Relaxed structures from a DFT study of Ti(cyclo[CCHCHCHCHCH])(C6H6) adsorbed on Si-terminated TiSi(210) (axes b < c < a)

They can include metastable forms and reference structures, such as a clean host or a free molecule. Learned potentials proposed many of the starting structures, and made any amorphous part.

A slab (C12H11Si64Ti65), relaxed in rev-vdW-DF2 with the first 72 atoms held:
152
Lattice="13.9654 0 0 -0.3216 13.9617 0 0 0 25" pbc="T T F"
Si 6.966 1.031 6
Si 13.211 1.752 6
Si 3.394 4.522 6
Si 9.639 5.242 6
Si -0.178 8.012 6
Si 6.067 8.733 6
Si 10.216 11.503 6
Si 2.496 12.223 6
Ti 4.547 0.161 6.142
Ti 8.825 2.804 6.142
Ti 0.975 3.652 6.142
Ti 5.253 6.295 6.142
Ti 11.369 7.142 6.142
Ti 1.682 9.785 6.142
Ti 7.797 10.633 6.142
Ti 12.075 13.275 6.142
Ti 1.365 0.478 6.636
Ti 5.644 3.121 6.636
Ti 11.759 3.969 6.636
Ti 2.072 6.612 6.636
Ti 8.187 7.459 6.636
Ti 12.466 10.102 6.636
Ti 4.616 10.95 6.636
Ti 8.894 13.593 6.636
Si 10.945 1.531 6.778
Si 3.225 2.251 6.778
Si 7.373 5.021 6.778
Si 13.618 5.742 6.778
Si 3.802 8.511 6.778
Si 10.047 9.232 6.778
Si 0.23 12.002 6.778
Si 6.475 12.723 6.778
Si 1.505 2.589 8.426
Si 7.75 3.309 8.426
Si 11.899 6.079 8.426
Si 4.179 6.8 8.426
Si 8.327 9.57 8.426
Si 0.607 10.29 8.426
Si 4.755 13.06 8.426
Si 11.001 13.781 8.426
Ti 6.936 0.871 8.568
Ti 13.052 1.719 8.568
Ti 3.365 4.362 8.568
Ti 9.48 5.209 8.568
Ti 13.758 7.852 8.568
Ti 5.908 8.7 8.568
Ti 10.186 11.343 8.568
Ti 2.336 12.19 8.568
Ti 3.755 1.188 9.062
Ti 9.87 2.036 9.062
Ti 0.183 4.679 9.062
Ti 6.298 5.526 9.062
Ti 10.577 8.169 9.062
Ti 2.727 9.017 9.062
Ti 7.005 11.66 9.062
Ti 13.12 12.507 9.062
Si 1.336 0.318 9.204
Si 5.484 3.088 9.204
Si 11.73 3.809 9.204
Si 1.913 6.579 9.204
Si 8.158 7.299 9.204
Si 12.306 10.069 9.204
Si 4.586 10.79 9.204
Si 8.735 13.559 9.204
Si 13.582 0.656 10.852
Si 5.862 1.377 10.852
Si 10.01 4.146 10.852
Si 2.29 4.867 10.852
Si 6.438 7.637 10.852
Si 12.683 8.357 10.852
Si 2.866 11.127 10.852
Si 9.112 11.848 10.852
Ti 1.477 2.419 11.037
Ti 11.871 5.912 11.039
Ti 4.003 6.776 11.043
Ti 8.298 9.398 11.039
Ti 0.446 10.241 11.01
Ti 4.725 12.892 11.034
Ti 10.833 13.757 11.021
Ti 7.586 3.275 11.051
Ti 7.983 0.108 11.497
Ti 12.257 2.744 11.505
Ti 4.404 3.594 11.508
Ti 8.681 6.227 11.512
Ti 0.833 7.086 11.503
Ti 5.107 9.722 11.511
Ti 11.236 10.567 11.509
Ti 1.561 13.219 11.483
Si 3.632 1.122 11.617
Si 0.055 4.609 11.622
Si 6.223 5.402 11.629
Si 10.447 8.093 11.624
Si 2.65 8.896 11.632
Si 6.873 11.587 11.616
Si 13.104 12.354 11.633
Si 9.816 1.902 11.686
Ti 5.734 1.385 13.35
Si 11.4 12.646 13.281
Ti 13.524 0.519 13.382
Ti 9.983 4.044 13.362
Ti 2.154 4.865 13.355
Ti 6.42 7.512 13.356
Ti 12.53 8.361 13.359
Ti 2.86 11.019 13.351
Ti 8.955 11.848 13.367
Si 0.366 3.002 13.52
Si 4.606 5.693 13.535
Si 10.763 6.498 13.536
Si 1.023 9.197 13.5
Si 7.188 9.983 13.522
Si 3.635 13.491 13.523
Si 8.197 2.204 13.55
Ti 2.529 1.736 13.751
Ti 6.849 4.319 13.774
Ti 12.918 5.224 13.76
Ti 3.272 7.81 13.775
Ti 9.321 8.688 13.754
Ti 5.759 12.182 13.752
Ti 10.466 0.757 13.922
Ti 13.638 11.328 13.959
Si 12.056 2.767 14.15
Si 1.358 13.247 14.106
Si 7.566 13.893 14.13
Si 4.381 3.419 14.19
Si 8.49 6.212 14.194
Si 0.804 6.917 14.172
Si 4.917 9.705 14.19
Si 11.12 10.429 14.197
Ti 11.716 12.579 15.747
H 9.954 1.116 15.995
H 12.561 9.364 16.183
C 13.557 11.307 16.237
C 10.596 0.307 16.415
C 13.45 9.913 16.508
H 8.652 12.815 16.48
H 0.887 13.004 16.668
H 12.301 1.634 16.767
C 0.748 11.927 16.797
C 9.654 13.051 16.839
C 11.868 0.66 16.992
C 0.445 9.204 17.243
H 0.309 8.133 17.41
C 1.704 11.233 17.537
C 10.356 12.126 17.626
C 1.563 9.859 17.75
C 12.211 13.717 17.821
H 9.904 11.164 17.864
H 2.572 11.765 17.933
C 11.664 12.433 18.086
H 13.524 0.003 18.2
H 2.318 9.308 18.314
H 12.219 11.716 18.688

A slab (C12H11Si64Ti65), relaxed in rev-vdW-DF2 with the first 72 atoms held:
152
Lattice="13.9654 0 0 -0.3216 13.9617 0 0 0 25" pbc="T T F"
Si 6.966 1.031 6
Si 13.211 1.752 6
Si 3.394 4.522 6
Si 9.639 5.242 6
Si -0.178 8.012 6
Si 6.067 8.733 6
Si 10.216 11.503 6
Si 2.496 12.223 6
Ti 4.547 0.161 6.142
Ti 8.825 2.804 6.142
Ti 0.975 3.652 6.142
Ti 5.253 6.295 6.142
Ti 11.369 7.142 6.142
Ti 1.682 9.785 6.142
Ti 7.797 10.633 6.142
Ti 12.075 13.275 6.142
Ti 1.365 0.478 6.636
Ti 5.644 3.121 6.636
Ti 11.759 3.969 6.636
Ti 2.072 6.612 6.636
Ti 8.187 7.459 6.636
Ti 12.466 10.102 6.636
Ti 4.616 10.95 6.636
Ti 8.894 13.593 6.636
Si 10.945 1.531 6.778
Si 3.225 2.251 6.778
Si 7.373 5.021 6.778
Si 13.618 5.742 6.778
Si 3.802 8.511 6.778
Si 10.047 9.232 6.778
Si 0.23 12.002 6.778
Si 6.475 12.723 6.778
Si 1.505 2.589 8.426
Si 7.75 3.309 8.426
Si 11.899 6.079 8.426
Si 4.179 6.8 8.426
Si 8.327 9.57 8.426
Si 0.607 10.29 8.426
Si 4.755 13.06 8.426
Si 11.001 13.781 8.426
Ti 6.936 0.871 8.568
Ti 13.052 1.719 8.568
Ti 3.365 4.362 8.568
Ti 9.48 5.209 8.568
Ti 13.758 7.852 8.568
Ti 5.908 8.7 8.568
Ti 10.186 11.343 8.568
Ti 2.336 12.19 8.568
Ti 3.755 1.188 9.062
Ti 9.87 2.036 9.062
Ti 0.183 4.679 9.062
Ti 6.298 5.526 9.062
Ti 10.577 8.169 9.062
Ti 2.727 9.017 9.062
Ti 7.005 11.66 9.062
Ti 13.12 12.507 9.062
Si 1.336 0.318 9.204
Si 5.484 3.088 9.204
Si 11.73 3.809 9.204
Si 1.913 6.579 9.204
Si 8.158 7.299 9.204
Si 12.306 10.069 9.204
Si 4.586 10.79 9.204
Si 8.735 13.559 9.204
Si 13.582 0.656 10.852
Si 5.862 1.377 10.852
Si 10.01 4.146 10.852
Si 2.29 4.867 10.852
Si 6.438 7.637 10.852
Si 12.683 8.357 10.852
Si 2.866 11.127 10.852
Si 9.112 11.848 10.852
Ti 1.486 2.414 11.024
Ti 7.582 3.277 11.037
Ti 11.864 5.907 11.033
Ti 4.01 6.769 11.036
Ti 8.309 9.392 11.044
Ti 0.438 10.257 11.028
Ti 10.829 13.749 11.039
Ti 4.721 12.898 11.051
Ti 7.971 0.097 11.513
Ti 12.257 2.748 11.515
Ti 4.408 3.595 11.509
Ti 8.691 6.229 11.508
Ti 0.837 7.093 11.48
Ti 5.117 9.72 11.508
Ti 11.225 10.565 11.511
Ti 1.548 13.216 11.479
Si 9.798 1.906 11.624
Si 0.042 4.639 11.631
Si 6.233 5.399 11.623
Si 10.462 8.084 11.637
Si 2.663 8.891 11.612
Si 6.88 11.582 11.629
Si 13.047 12.375 11.612
Si 3.617 1.137 11.696
Si 0.367 2.951 13.314
Ti 2.877 10.999 13.346
Ti 13.567 0.496 13.362
Ti 5.749 1.359 13.363
Ti 10.004 4.001 13.354
Ti 2.158 4.817 13.375
Ti 6.44 7.502 13.356
Ti 12.572 8.347 13.355
Ti 8.98 11.826 13.357
Si 8.189 2.186 13.531
Si 4.617 5.676 13.517
Si 10.814 6.466 13.54
Si 1.061 9.189 13.505
Si 7.208 9.971 13.534
Si 11.431 12.649 13.525
Si 3.633 13.482 13.547
Ti 3.301 7.809 13.748
Ti 13.661 11.27 13.743
Ti 10.408 0.79 13.754
Ti 6.867 4.31 13.764
Ti 9.357 8.685 13.775
Ti 5.781 12.184 13.773
Ti 12.982 5.151 13.898
Ti 2.459 1.732 14.015
Si 0.857 6.926 14.092
Si 1.365 13.098 14.091
Si 12.075 2.652 14.211
Si 4.415 3.405 14.173
Si 8.527 6.195 14.186
Si 4.942 9.693 14.192
Si 11.207 10.374 14.189
Si 7.631 13.868 14.194
Ti 0.193 3.065 15.859
H 12.756 5.963 15.865
H 13.696 0.871 16.148
C 1.803 1.595 16.22
C 13.201 5.061 16.356
H 1.216 5.987 16.541
C 0.752 0.727 16.589
H 3.891 2.034 16.629
H 11.254 4.112 16.698
C 3.056 1.353 16.811
C 0.577 5.173 16.885
C 12.31 4.106 16.966
C 0.583 13.638 17.483
C 3.255 0.242 17.652
H -0.263 12.999 17.747
C 12.817 3.15 17.845
C 1.062 4.22 17.773
C 1.867 13.376 17.988
H 4.249 0.044 18.06
H 2.106 4.252 18.088
H 12.161 2.363 18.222
C 0.229 3.154 18.201
H 2.024 12.525 18.653
H 0.631 2.372 18.841

A slab (C12H11Si64Ti65), relaxed in rev-vdW-DF2 with the first 72 atoms held:
152
Lattice="13.9654 0 0 -0.3216 13.9617 0 0 0 25" pbc="T T F"
Si 6.966 1.031 6
Si 13.211 1.752 6
Si 3.394 4.522 6
Si 9.639 5.242 6
Si -0.178 8.012 6
Si 6.067 8.733 6
Si 10.216 11.503 6
Si 2.496 12.223 6
Ti 4.547 0.161 6.142
Ti 8.825 2.804 6.142
Ti 0.975 3.652 6.142
Ti 5.253 6.295 6.142
Ti 11.369 7.142 6.142
Ti 1.682 9.785 6.142
Ti 7.797 10.633 6.142
Ti 12.075 13.275 6.142
Ti 1.365 0.478 6.636
Ti 5.644 3.121 6.636
Ti 11.759 3.969 6.636
Ti 2.072 6.612 6.636
Ti 8.187 7.459 6.636
Ti 12.466 10.102 6.636
Ti 4.616 10.95 6.636
Ti 8.894 13.593 6.636
Si 10.945 1.531 6.778
Si 3.225 2.251 6.778
Si 7.373 5.021 6.778
Si 13.618 5.742 6.778
Si 3.802 8.511 6.778
Si 10.047 9.232 6.778
Si 0.23 12.002 6.778
Si 6.475 12.723 6.778
Si 1.505 2.589 8.426
Si 7.75 3.309 8.426
Si 11.899 6.079 8.426
Si 4.179 6.8 8.426
Si 8.327 9.57 8.426
Si 0.607 10.29 8.426
Si 4.755 13.06 8.426
Si 11.001 13.781 8.426
Ti 6.936 0.871 8.568
Ti 13.052 1.719 8.568
Ti 3.365 4.362 8.568
Ti 9.48 5.209 8.568
Ti 13.758 7.852 8.568
Ti 5.908 8.7 8.568
Ti 10.186 11.343 8.568
Ti 2.336 12.19 8.568
Ti 3.755 1.188 9.062
Ti 9.87 2.036 9.062
Ti 0.183 4.679 9.062
Ti 6.298 5.526 9.062
Ti 10.577 8.169 9.062
Ti 2.727 9.017 9.062
Ti 7.005 11.66 9.062
Ti 13.12 12.507 9.062
Si 1.336 0.318 9.204
Si 5.484 3.088 9.204
Si 11.73 3.809 9.204
Si 1.913 6.579 9.204
Si 8.158 7.299 9.204
Si 12.306 10.069 9.204
Si 4.586 10.79 9.204
Si 8.735 13.559 9.204
Si 13.582 0.656 10.852
Si 5.862 1.377 10.852
Si 10.01 4.146 10.852
Si 2.29 4.867 10.852
Si 6.438 7.637 10.852
Si 12.683 8.357 10.852
Si 2.866 11.127 10.852
Si 9.112 11.848 10.852
Ti 1.479 2.417 11.04
Ti 4.01 6.769 11.043
Ti 8.304 9.395 11.008
Ti 0.449 10.246 11.03
Ti 4.724 12.89 11.038
Ti 10.822 13.772 10.992
Ti 7.589 3.268 11.055
Ti 11.851 5.923 11.056
Ti 7.99 0.102 11.522
Ti 12.263 2.743 11.493
Ti 4.405 3.59 11.508
Ti 8.688 6.24 11.513
Ti 0.829 7.086 11.513
Ti 5.103 9.721 11.483
Ti 11.22 10.567 11.477
Ti 1.554 13.223 11.508
Si 3.635 1.118 11.626
Si 0.054 4.61 11.619
Si 6.224 5.395 11.621
Si 2.656 8.889 11.63
Si 6.878 11.593 11.596
Si 13.087 12.362 11.572
Si 9.823 1.9 11.703
Si 10.429 8.128 11.745
Si 11.389 12.663 13.215
Ti 12.621 8.284 13.344
Si 7.157 9.934 13.35
Ti 13.548 0.503 13.371
Ti 5.744 1.365 13.357
Ti 9.985 4.058 13.359
Ti 2.163 4.848 13.355
Ti 6.412 7.476 13.351
Ti 2.869 11.014 13.352
Ti 8.936 11.801 13.417
Si 0.373 2.993 13.516
Si 4.606 5.675 13.533
Si 1.063 9.185 13.542
Si 3.633 13.483 13.53
Si 8.209 2.191 13.57
Si 10.787 6.505 13.572
Ti -0.25 11.352 13.738
Ti 5.759 12.178 13.722
Ti 2.532 1.728 13.763
Ti 6.852 4.307 13.766
Ti 12.933 5.216 13.766
Ti 3.305 7.802 13.768
Ti 10.463 0.736 13.977
Si 12.058 2.774 14.118
Si 11.412 10.426 14.065
Si 4.389 3.402 14.19
Si 8.505 6.161 14.166
Si 0.833 6.898 14.197
Si 4.936 9.708 14.163
Si 1.378 13.214 14.207
Si 7.589 13.873 14.185
Ti 9.345 8.787 14.307
H 8.484 11.604 15.513
C 8.908 10.581 15.665
Ti 11.372 12.447 15.701
C 10.342 10.407 15.77
H 10.487 1.381 16.119
C 8.009 9.585 16.149
C 10.78 9.105 16.237
H 6.939 9.791 16.162
H 13.001 1.312 16.309
H 11.856 8.909 16.289
C 10.983 0.437 16.433
C 8.482 8.325 16.533
C 9.88 8.076 16.55
C 12.416 0.481 16.709
H 10.257 7.093 16.834
H 7.782 7.547 16.835
C 9.898 13.447 17.222
H 8.807 13.484 17.182
C 12.722 13.404 17.39
H -0.155 13.394 17.46
C 11.967 12.296 17.884
C 10.54 12.417 17.903
H 12.459 11.465 18.386
H 9.946 11.643 18.39
